Relaxed crystal structures

Mg5As2Te2 (P-3m1), relaxed in r2SCAN+rVV10:
{"group": "P-3m1", "cell": {"a": 4.417, "c": 13.892}, "sites": [["Mg", "1a", 0, 0, 0], ["As", "2d", "1/3", "2/3", 0.1106], ["Mg", "2d", "1/3", "2/3", 0.8339], ["Mg", "2d", "1/3", "2/3", 0.3073], ["Te", "2d", "1/3", "2/3", 0.6253]]}

Sr4As2Te (I-42d), relaxed in r2SCAN+rVV10:
{"group": "I-42d", "cell": {"a": 9.606, "c": 9.526}, "sites": [["Te", "4a", 0, 0, 0], ["As", "8d", 0.3696, 0.25, 0.125], ["Sr", "16e", 0.0723, 0.3253, 0.934]]}

Ba4As2Te (I-42d), relaxed in r2SCAN+rVV10:
{"group": "I-42d", "cell": {"a": 10.105, "c": 10.046}, "sites": [["Te", "4a", 0, 0, 0], ["As", "8d", 0.3708, 0.25, 0.125], ["Ba", "16e", 0.0728, 0.3254, 0.9346]]}

Ba4Sb2Te (I-42d), relaxed in r2SCAN+rVV10:
{"group": "I-42d", "cell": {"a": 10.454, "c": 10.421}, "sites": [["Te", "4a", 0, 0, 0], ["Sb", "8d", 0.371, 0.25, 0.125], ["Ba", "16e", 0.0736, 0.3234, 0.9423]]}

Ba4As2Te (Cc), relaxed in r2SCAN+rVV10:
{"group": "Cc", "cell": {"a": 10.14, "b": 14.257, "c": 8.764, "beta": 125.86}, "sites": [["Te", "4a", 0.9375, 0.1907, 0.375], ["As", "4a", 0.3075, 0.0603, 0.1205], ["As", "4a", 0.7502, 0.8716, 0.2527], ["Ba", "4a", -0.0012, 0.0041, 0.135], ["Ba", "4a", 0.6062, 0.255, 0.3725], ["Ba", "4a", 0.8315, 0.6729, 0.4932], ["Ba", "4a", 0.5621, 0.0604, -0.0003]]}

Ba4As2Te (Pnma), relaxed in r2SCAN+rVV10:
{"group": "Pnma", "cell": {"a": 13.545, "b": 4.894, "c": 16.803}, "sites": [["Te", "4c", 0.739, 0.25, 0.6537], ["As", "4c", 0.438, 0.25, 0.1096], ["As", "4c", 0.3965, 0.25, 0.6029], ["Ba", "4c", 0.2258, 0.25, 0.1881], ["Ba", "4c", 0.1468, 0.25, 0.49], ["Ba", "4c", 0.4947, 0.25, 0.7845], ["Ba", "4c", 0.4352, 0.25, 0.4163]]}

Ba4As2Te (P-4), relaxed in r2SCAN+rVV10:
{"group": "P-4", "cell": {"a": 10.063, "c": 10.142}, "sites": [["As", "1a", 0, 0, 0], ["As", "1d", 0.5, 0.5, 0.5], ["As", "2g", 0, 0.5, 0.2502], ["Te", "4h", 0.3775, 0.2568, 0.1199], ["As", "4h", 0.8797, 0.7451, 0.6295], ["Ba", "4h", 0.067, 0.3096, 0.9459], ["Ba", "4h", 0.5673, 0.8241, 0.4483], ["Ba", "4h", 0.4215, 0.313, 0.7833], ["Ba", "4h", 0.94, 0.818, 0.315]]}
